Relaxed structures: Pmc21 ScAlN2(010) [wurtzite (10-10)] on P-4m2 InGaP2(100) [zincblende (110)]

4 cells of ScAlN2(010) on 3 of InGaP2(100), with [100] along [011]; the film is strained by +4.9% and −0.7% in the plane and −2.1% along its normal. The learned potential PET-MAD placed the film on the substrate, for up to three pairs of terminations. DFT then relaxed up to 6 Å on each side of the interface, with the rest of the substrate held and the rest of the film rigid, and the same atoms of each slab alone.

The interface (32 Al, 18 Ga, 18 In, 64 N, 36 P and 32 Sc atoms), relaxed in r2SCAN+rVV10:
200
Lattice="3.9847 5.7092 0 -7.9693 5.7092 0 0 0 60.48" pbc="T T F"
P -1.998 3.951 7.673
P 1.987 3.951 7.673
P -1.998 9.66 7.673
In -3.991 5.305 8.239
In -0.006 5.305 8.239
In -3.991 11.014 8.239
P 0.001 1.534 9.812
Ga -1.99 2.845 9.783
P -3.984 7.243 9.812
P 0.001 7.243 9.812
Ga -5.975 8.554 9.783
Ga -1.99 8.554 9.783
P -1.993 4.134 11.812
P 1.992 4.134 11.812
In -3.984 5.697 11.845
In 0.001 5.697 11.845
P -1.993 9.843 11.812
In -3.984 11.406 11.845
P 0 1.548 13.813
Ga -1.992 2.855 13.813
Ga 1.992 2.855 13.813
P -3.985 7.257 13.813
P 0 7.257 13.813
Ga -1.992 8.564 13.813
In 0 0 15.806
P -1.992 4.161 15.806
P 1.992 4.161 15.806
In -3.985 5.709 15.806
In 0 5.709 15.806
P -1.992 9.87 15.806
P 0 1.548 17.798
Ga -1.992 2.855 17.798
Ga 1.992 2.855 17.798
P -3.985 7.257 17.798
P 0 7.257 17.798
Ga -1.992 8.564 17.798
In 0 0 19.79
P -1.992 4.161 19.79
P 1.992 4.161 19.79
In -3.985 5.709 19.79
In 0 5.709 19.79
P -1.992 9.87 19.79
P 0 1.548 21.783
Ga -1.992 2.855 21.783
Ga 1.992 2.855 21.783
P -3.985 7.257 21.783
P 0 7.257 21.783
Ga -1.992 8.564 21.783
In 0 0 23.775
P -1.992 4.161 23.775
P 1.992 4.161 23.775
In -3.985 5.709 23.775
In 0 5.709 23.775
P -1.992 9.87 23.775
P 0.003 1.633 25.687
Ga -5.926 8.515 25.671
Ga -2.022 2.927 25.84
P -0.007 7.276 25.754
Ga -1.995 8.55 25.784
P -3.963 7.193 25.888
P 2.052 4.315 27.437
In -0.151 5.596 27.618
In -7.857 5.804 27.629
P -1.963 9.904 27.787
P -1.99 3.953 27.981
In -3.853 5.641 27.964
Ga 2.114 3.382 29.514
P 0.216 1.409 29.755
P -0.383 6.999 29.777
Ga -2.145 8.778 29.853
P -4.007 7.275 30.08
Ga 1.938 7.143 30.2
Sc -1.842 5.372 31.763
N -3.902 6.748 31.785
N -1.996 9.53 31.77
Sc 3.762 5.522 31.867
Sc 1.531 2.754 31.967
Sc -0.206 8.281 32.017
N 1.985 6.824 32.148
N -0.102 4.009 32.203
Al -5.27 5.551 32.681
Al -3.342 8.417 32.762
Al -1.33 2.759 32.944
N -2.854 3.877 32.877
Al 0.708 5.576 32.937
N -6.825 6.61 32.919
N -4.868 9.51 32.896
N -0.871 6.641 33.006
N -4.847 5.263 34.503
N -2.883 8.108 34.56
Al 0.693 1.25 34.707
N -0.836 2.364 34.685
Al 2.708 4.132 34.707
Al -3.309 4.199 34.662
N 1.189 5.243 34.695
Al -1.361 7.005 34.736
Sc -0.22 4.084 35.628
N -2.019 5.363 35.585
Sc -4.234 6.933 35.597
Sc 1.74 6.96 35.646
N -5.977 8.194 35.574
N -0.04 8.251 35.558
Sc -2.197 9.787 35.59
N -3.951 11.035 35.584
Sc 1.765 2.664 37.69
N -0.005 3.942 37.732
Sc -2.219 5.519 37.69
Sc 3.758 5.519 37.69
N -3.99 6.797 37.732
N 1.987 6.797 37.732
Sc -0.227 8.374 37.69
N -1.998 9.651 37.732
Al -1.306 2.723 38.606
Al -5.291 5.577 38.606
Al 0.686 5.577 38.606
Al -3.298 8.432 38.606
N -2.836 3.821 38.705
N -6.82 6.676 38.705
N -0.843 6.676 38.705
N -4.828 9.53 38.705
N -0.843 2.395 40.384
N -4.828 5.25 40.384
N 1.149 5.25 40.384
N -2.836 8.105 40.384
Al 0.686 1.295 40.484
Al -3.298 4.15 40.484
Al 2.679 4.15 40.484
Al -1.306 7.004 40.484
Sc -0.225 4.091 41.4
N -1.999 5.372 41.359
Sc -4.21 6.945 41.4
Sc 1.767 6.945 41.4
N -5.984 8.226 41.359
N -0.007 8.226 41.359
Sc -2.217 9.8 41.4
N -3.992 11.081 41.359
Sc 1.765 2.664 43.484
N -0.005 3.942 43.526
Sc -2.219 5.519 43.484
Sc 3.758 5.519 43.484
N -3.99 6.797 43.526
N 1.987 6.797 43.526
Sc -0.227 8.374 43.484
N -1.998 9.651 43.526
Al -1.306 2.723 44.4
Al -5.291 5.577 44.4
Al 0.686 5.577 44.4
Al -3.298 8.432 44.4
N -2.836 3.821 44.499
N -6.82 6.676 44.499
N -0.843 6.676 44.499
N -4.828 9.53 44.499
N -0.843 2.395 46.178
N -4.828 5.25 46.178
N 1.149 5.25 46.178
N -2.836 8.105 46.178
Al 0.686 1.295 46.278
Al -3.298 4.15 46.278
Al 2.679 4.15 46.278
Al -1.306 7.004 46.278
Sc -0.225 4.091 47.194
N -1.999 5.372 47.153
Sc -4.21 6.945 47.194
Sc 1.767 6.945 47.194
N -5.984 8.226 47.153
N -0.007 8.226 47.153
Sc -2.217 9.8 47.194
N -3.992 11.081 47.153
Sc 1.77 2.666 49.273
N -0.004 3.943 49.316
Sc -2.214 5.52 49.273
Sc 3.763 5.52 49.273
N -3.989 6.797 49.316
N 1.988 6.797 49.316
Sc -0.222 8.375 49.273
N -1.996 9.652 49.316
Al -1.306 2.73 50.155
Al -5.291 5.585 50.155
Al 0.686 5.585 50.155
Al -3.299 8.439 50.155
N -2.832 3.823 50.254
N -6.817 6.678 50.254
N -0.84 6.678 50.254
N -4.824 9.533 50.254
N -0.837 2.394 51.949
N -4.822 5.249 51.949
N 1.155 5.249 51.949
N -2.829 8.103 51.949
Al 0.721 1.277 52.072
Al -3.263 4.131 52.072
Al 2.714 4.131 52.072
Al -1.271 6.986 52.072
N -1.928 5.321 52.843
N -5.913 8.176 52.843
N 0.064 8.176 52.843
N -3.921 11.031 52.843
Sc -0.268 4.125 52.855
Sc -4.253 6.98 52.855
Sc 1.724 6.98 52.855
Sc -2.261 9.834 52.855

The strained slab of Pmc21 ScAlN2(010) [wurtzite (10-10)] alone (32 Al, 64 N and 32 Sc atoms), relaxed in r2SCAN+rVV10:
128
Lattice="3.9847 5.7092 0 -7.9693 5.7092 0 0 0 34.56" pbc="T T F"
Sc 1.741 2.743 6.837
Sc -2.244 5.598 6.836
Sc 3.733 5.598 6.836
Sc -0.251 8.453 6.837
N 0.078 3.941 6.878
N -3.907 6.796 6.878
N 2.07 6.795 6.878
N -1.914 9.65 6.878
Al -1.262 2.755 7.645
Al -5.247 5.61 7.645
Al 0.73 5.61 7.645
Al -3.255 8.464 7.645
N -2.823 3.874 7.759
N -6.808 6.728 7.76
N -0.831 6.728 7.759
N -4.815 9.583 7.76
N -0.835 2.448 9.463
N -4.819 5.302 9.463
N 1.158 5.302 9.463
N -2.827 8.157 9.463
Al 0.692 1.355 9.559
Al -3.292 4.21 9.559
Al 2.685 4.21 9.559
Al -1.3 7.065 9.559
N -1.982 5.417 10.407
N -5.967 8.272 10.407
N 0.01 8.272 10.407
N -3.975 11.126 10.407
Sc -0.213 4.14 10.45
Sc -4.198 6.995 10.45
Sc 1.779 6.995 10.45
Sc -2.205 9.849 10.45
Sc 1.778 2.713 12.528
Sc -2.207 5.568 12.528
Sc 3.77 5.568 12.528
Sc -0.215 8.422 12.528
N 0.007 3.991 12.57
N -3.978 6.845 12.57
N 2 6.845 12.57
N -1.985 9.7 12.57
Al -1.293 2.771 13.444
Al -5.278 5.626 13.444
Al 0.699 5.626 13.444
Al -3.286 8.481 13.444
N -2.823 3.87 13.543
N -6.808 6.724 13.543
N -0.831 6.724 13.543
N -4.815 9.579 13.543
N -0.831 2.444 15.222
N -4.815 5.299 15.222
N 1.162 5.299 15.222
N -2.823 8.153 15.222
Al 0.699 1.344 15.322
Al -3.286 4.199 15.322
Al 2.691 4.198 15.322
Al -1.294 7.053 15.322
Sc -0.213 4.139 16.238
N -1.987 5.42 16.198
Sc -4.197 6.994 16.238
Sc 1.78 6.994 16.238
N -5.971 8.275 16.198
N 0.006 8.275 16.198
Sc -2.205 9.849 16.238
N -3.979 11.129 16.198
Sc 1.778 2.713 18.322
Sc -2.207 5.568 18.322
Sc 3.77 5.568 18.322
Sc -0.215 8.422 18.322
N 0.007 3.991 18.364
N -3.978 6.845 18.364
N 2 6.845 18.364
N -1.985 9.7 18.364
Al -1.293 2.771 19.238
Al -5.278 5.626 19.238
Al 0.699 5.626 19.238
Al -3.286 8.481 19.238
N -2.823 3.87 19.337
N -6.808 6.724 19.337
N -0.831 6.724 19.337
N -4.815 9.579 19.337
N -0.831 2.444 21.016
N -4.815 5.299 21.016
N 1.162 5.299 21.016
N -2.823 8.153 21.016
Al 0.699 1.344 21.116
Al -3.286 4.199 21.116
Al 2.691 4.198 21.116
Al -1.294 7.053 21.116
Sc -0.213 4.139 22.032
N -1.987 5.42 21.992
Sc -4.197 6.994 22.032
Sc 1.78 6.994 22.032
N -5.971 8.275 21.992
N 0.006 8.275 21.992
Sc -2.205 9.849 22.032
N -3.979 11.129 21.992
Sc 1.783 2.714 24.111
Sc -2.202 5.569 24.111
Sc 3.775 5.569 24.111
Sc -0.209 8.423 24.111
N 0.009 3.991 24.154
N -3.976 6.846 24.154
N 2.001 6.846 24.154
N -1.984 9.701 24.154
Al -1.294 2.778 24.994
Al -5.278 5.633 24.994
Al 0.699 5.633 24.994
Al -3.286 8.488 24.994
N -2.819 3.872 25.092
N -6.804 6.727 25.092
N -0.827 6.727 25.092
N -4.812 9.581 25.092
N -0.824 2.443 26.788
N -4.809 5.297 26.788
N 1.168 5.297 26.788
N -2.817 8.152 26.788
Al 0.734 1.325 26.911
Al -3.251 4.18 26.911
Al 2.726 4.18 26.911
Al -1.258 7.035 26.911
Sc -0.256 4.173 27.694
N -1.916 5.37 27.681
Sc -4.24 7.028 27.694
Sc 1.737 7.028 27.694
N -5.901 8.225 27.681
N 0.077 8.225 27.681
Sc -2.248 9.883 27.694
N -3.908 11.079 27.681

The interface (32 Al, 18 Ga, 18 In, 64 N, 36 P and 32 Sc atoms), relaxed in r2SCAN+rVV10:
200
Lattice="3.9847 5.7092 0 -7.9693 5.7092 0 0 0 60.48" pbc="T T F"
P -0.005 1.449 7.56
P -3.989 7.159 7.56
P -0.005 7.159 7.56
Ga -1.996 2.497 8.254
Ga -5.981 8.206 8.254
Ga -1.996 8.206 8.254
In 0.002 0.016 9.697
In -3.983 5.725 9.697
In 0.002 5.725 9.697
P -1.992 4.179 9.871
P 1.992 4.179 9.871
P -1.992 9.888 9.871
P 0.002 1.523 11.781
Ga -1.99 2.837 11.845
P -3.983 7.232 11.781
P 0.002 7.232 11.781
Ga -5.975 8.547 11.845
Ga -1.99 8.547 11.845
In 0 0 13.803
P -1.992 4.161 13.803
P 1.992 4.161 13.803
In -3.985 5.709 13.803
In 0 5.709 13.803
P -1.992 9.87 13.803
P 0 1.548 15.796
Ga -1.992 2.855 15.796
Ga 1.992 2.855 15.796
P -3.985 7.257 15.796
P 0 7.257 15.796
Ga -1.992 8.564 15.796
In 0 0 17.788
P -1.992 4.161 17.788
P 1.992 4.161 17.788
In -3.985 5.709 17.788
In 0 5.709 17.788
P -1.992 9.87 17.788
P 0 1.548 19.78
Ga -1.992 2.855 19.78
Ga 1.992 2.855 19.78
P -3.985 7.257 19.78
P 0 7.257 19.78
Ga -1.992 8.564 19.78
In 0 0 21.773
P -1.992 4.161 21.773
P 1.992 4.161 21.773
In -3.985 5.709 21.773
In 0 5.709 21.773
P -1.992 9.87 21.773
P 0 1.548 23.765
Ga -1.992 2.855 23.765
Ga 1.992 2.855 23.765
P -3.985 7.257 23.765
P 0 7.257 23.765
Ga -1.992 8.564 23.765
P 1.96 4.141 25.738
In -4.01 5.684 25.713
In 3.93 5.694 25.728
P -2.027 9.86 25.722
P -2.001 4.167 25.84
In 0.007 5.731 25.807
P -0.071 1.501 27.701
Ga 1.853 2.878 27.748
P -4.049 7.298 27.672
Ga -2.003 8.547 27.689
P -0.008 7.263 27.849
Ga -1.996 2.85 27.874
In -4.174 5.455 29.294
P -2.144 9.711 29.671
P 1.781 3.91 29.817
In 3.902 5.746 29.812
In 0.107 5.844 29.948
P -1.964 4.322 30.268
Sc 0.476 2.19 31.947
N -1.808 3.78 31.905
N 0.389 6.463 32.05
Sc -2.116 8.333 32.055
Sc 2.298 5.143 32.158
Sc -3.993 5.337 32.23
N -5.655 6.588 32.316
N -3.729 9.471 32.474
Al -3.05 2.436 32.873
Al -0.987 5.438 32.948
N -0.486 0.822 33.147
N -4.578 3.565 33.08
Al -6.953 5.37 33.139
N -2.537 6.515 33.07
N 1.429 3.54 33.155
Al -4.957 8.199 33.151
N -2.573 2.209 34.688
N -0.587 5.046 34.727
Al -1.027 1.141 34.873
Al -4.972 3.894 34.911
Al 0.935 3.94 34.88
N -6.475 5.022 34.903
Al -2.962 6.785 34.909
N -4.501 7.856 34.918
N 2.243 5.186 35.749
N 0.252 2.327 35.785
Sc -1.919 3.86 35.783
N -3.65 5.118 35.751
Sc -5.927 6.745 35.84
Sc 0.101 6.713 35.782
N -1.65 7.969 35.773
Sc -3.936 9.608 35.813
Sc 0.068 2.448 37.881
N -1.702 3.726 37.923
Sc -3.916 5.303 37.881
Sc 2.061 5.303 37.881
N -5.687 6.58 37.923
N 0.29 6.58 37.923
Sc -1.924 8.157 37.881
N -3.695 9.435 37.923
Al -3.003 2.507 38.797
Al -6.987 5.361 38.797
Al -1.01 5.361 38.797
Al -4.995 8.216 38.797
N -0.548 0.75 38.896
N -4.532 3.605 38.896
N 1.445 3.605 38.896
N -2.54 6.459 38.896
N -2.54 2.179 40.575
N -6.525 5.034 40.575
N -0.548 5.034 40.575
N -4.532 7.888 40.575
Al -1.011 1.079 40.675
Al -4.995 3.934 40.675
Al 0.982 3.934 40.675
Al -3.003 6.788 40.675
N 0.288 2.301 41.55
Sc -1.922 3.875 41.591
N -3.696 5.155 41.55
N 2.281 5.155 41.55
Sc -5.907 6.729 41.591
Sc 0.071 6.729 41.591
N -1.704 8.01 41.55
Sc -3.914 9.584 41.591
Sc 0.068 2.448 43.675
N -1.702 3.726 43.717
Sc -3.916 5.303 43.675
Sc 2.061 5.303 43.675
N -5.687 6.58 43.717
N 0.29 6.58 43.717
Sc -1.924 8.157 43.675
N -3.695 9.435 43.717
Al -3.003 2.507 44.591
Al -6.987 5.361 44.591
Al -1.01 5.361 44.591
Al -4.995 8.216 44.591
N -0.548 0.75 44.69
N -4.532 3.605 44.69
N 1.445 3.605 44.69
N -2.54 6.459 44.69
N -2.54 2.179 46.369
N -6.525 5.034 46.369
N -0.548 5.034 46.369
N -4.532 7.888 46.369
Al -1.011 1.079 46.469
Al -4.995 3.934 46.469
Al 0.982 3.934 46.469
Al -3.003 6.788 46.469
N 0.288 2.301 47.344
N -3.696 5.155 47.344
N 2.281 5.155 47.344
N -1.704 8.01 47.344
Sc -1.922 3.875 47.385
Sc -5.907 6.729 47.385
Sc 0.071 6.729 47.385
Sc -3.914 9.584 47.385
Sc 0.074 2.449 49.464
N -1.701 3.727 49.507
Sc -3.911 5.304 49.464
Sc 2.066 5.304 49.464
N -5.686 6.581 49.507
N 0.291 6.581 49.507
Sc -1.919 8.159 49.464
N -3.693 9.436 49.507
Al -3.003 2.514 50.346
Al -6.988 5.368 50.346
Al -1.011 5.368 50.346
Al -4.996 8.223 50.346
N -0.544 0.753 50.445
N -4.529 3.607 50.445
N 1.448 3.607 50.445
N -2.537 6.462 50.445
N -2.534 2.178 52.14
N -6.518 5.033 52.14
N -0.541 5.033 52.14
N -4.526 7.887 52.14
Al -0.975 1.061 52.264
Al -4.96 3.915 52.264
Al 1.017 3.915 52.264
Al -2.968 6.77 52.264
N 0.359 2.251 53.034
Sc -1.965 3.909 53.047
N -3.625 5.105 53.034
N 2.352 5.105 53.034
Sc -5.95 6.763 53.047
Sc 0.027 6.763 53.047
N -1.633 7.96 53.034
Sc -3.958 9.618 53.047
